Relaxed structures: Pd(111) on HfO2(111) (baddeleyite structure)

The metal film is strained to fit the substrate, and the learned potential PET-MAD placed it. DFT then relaxed the substrate's upper half and the film's two nearest planes, with the rest of the film rigid.

The substrate's slab alone (24 Hf and 48 O atoms), relaxed in r2SCAN+rVV10:
72
Lattice="-3.1012 6.7019 0 -11.432 -6.7019 0 0 0 27.3925" pbc="T T F"
O -8.126 -3.162 5.5
O -3.96 3.54 5.5
O -12.493 -3.838 5.762
O -10.419 -1.296 5.832
O -3.152 -1.296 5.832
O -8.328 2.864 5.762
O -13.886 -0.48 6.023
O -6.62 -0.48 6.023
Hf -8.47 -1.462 6.432
Hf -4.305 5.239 6.432
Hf -12.171 -1.871 6.505
Hf -4.905 -1.871 6.505
Hf -10.209 2.302 6.684
Hf -2.942 2.302 6.684
Hf -11.066 -5.134 6.77
Hf -6.9 1.568 6.77
O -8.803 0.674 7.08
O -1.537 0.674 7.08
O -9.015 -5.136 7.152
O -4.849 1.566 7.152
O -6.821 -2.614 7.614
O -2.656 4.088 7.614
O -11.138 -3.276 7.744
O -6.973 3.426 7.744
O -11.925 -0.916 8.302
O -4.659 -0.916 8.302
O -8.993 -1.581 8.471
O -4.828 5.121 8.471
O -11.001 -5.796 8.705
O -6.836 0.906 8.705
O -10.193 1.838 8.887
O -2.926 1.839 8.887
Hf -8.703 0.379 9.336
Hf -1.436 0.379 9.336
Hf -12.096 0.87 9.251
Hf -4.829 0.87 9.251
Hf -10.852 -2.291 9.484
Hf -6.686 4.411 9.484
Hf -7.456 -2.79 9.625
Hf -3.291 3.911 9.625
O -9.312 -3.764 9.939
O -5.147 2.938 9.939
O -12.709 -2.826 10.133
O -5.442 -2.826 10.133
O -10.56 -0.334 10.354
O -3.294 -0.334 10.354
O -7.629 -0.993 10.532
O -3.463 5.709 10.532
O -8.413 1.36 11.089
O -1.146 1.36 11.089
O -12.732 0.697 11.213
O -5.466 0.697 11.213
O -7.424 -3.472 11.7
O -10.731 -2.597 11.739
O -3.258 3.23 11.7
O -6.566 4.105 11.739
Hf -9.333 -4.225 12.145
Hf -12.633 -3.486 12.067
Hf -5.168 2.476 12.145
Hf -8.467 3.216 12.067
Hf -7.376 -0.042 12.323
Hf -0.109 -0.043 12.323
Hf -11.071 -0.458 12.393
Hf -3.804 -0.458 12.393
O -12.915 -1.44 12.806
O -5.648 -1.44 12.806
O -9.125 -0.623 13.001
O -1.858 -0.623 13.001
O -11.212 -4.779 13.073
O -7.047 1.923 13.073
O -11.415 1.24 13.326
O -4.149 1.24 13.326

The strained film alone (60 Pd atoms), relaxed in r2SCAN+rVV10:
60
Lattice="-3.1012 6.7019 0 -11.432 -6.7019 0 0 0 27.3925" pbc="T T F"
Pd -9.776 -5.496 15.295
Pd -12.334 -4.155 15.295
Pd -7.49 -4.155 15.295
Pd -10.048 -2.815 15.295
Pd -5.203 -2.815 15.295
Pd -12.606 -1.474 15.295
Pd -7.761 -1.474 15.295
Pd -2.917 -1.474 15.295
Pd -10.319 -0.134 15.295
Pd -5.475 -0.134 15.295
Pd -0.631 -0.134 15.295
Pd -8.033 1.206 15.295
Pd -3.189 1.206 15.295
Pd -5.747 2.547 15.295
Pd -3.46 3.887 15.295
Pd -11.326 -5.307 17.569
Pd -9.04 -3.967 17.569
Pd -11.598 -2.626 17.569
Pd -6.753 -2.626 17.569
Pd -9.311 -1.286 17.569
Pd -4.467 -1.286 17.569
Pd -11.869 0.054 17.569
Pd -7.025 0.054 17.569
Pd -2.181 0.054 17.569
Pd -9.583 1.395 17.569
Pd -4.739 1.395 17.569
Pd -7.296 2.735 17.569
Pd -2.452 2.735 17.569
Pd -5.01 4.076 17.569
Pd -2.724 5.416 17.569
Pd -10.596 -3.809 19.811
Pd -13.154 -2.468 19.811
Pd -8.309 -2.468 19.811
Pd -10.867 -1.128 19.811
Pd -6.023 -1.128 19.811
Pd -13.425 0.212 19.811
Pd -8.581 0.212 19.811
Pd -3.737 0.213 19.811
Pd -11.139 1.553 19.811
Pd -6.295 1.553 19.811
Pd -1.45 1.553 19.811
Pd -8.853 2.893 19.811
Pd -4.008 2.893 19.811
Pd -6.566 4.234 19.811
Pd -4.28 5.574 19.811
Pd -9.653 -5.149 22.057
Pd -12.211 -3.809 22.057
Pd -7.366 -3.809 22.057
Pd -9.924 -2.468 22.057
Pd -5.08 -2.468 22.057
Pd -12.482 -1.128 22.057
Pd -7.638 -1.128 22.057
Pd -2.794 -1.128 22.057
Pd -10.196 0.212 22.057
Pd -5.352 0.213 22.057
Pd -0.507 0.213 22.057
Pd -7.909 1.553 22.057
Pd -3.065 1.553 22.057
Pd -5.623 2.893 22.057
Pd -3.337 4.234 22.057
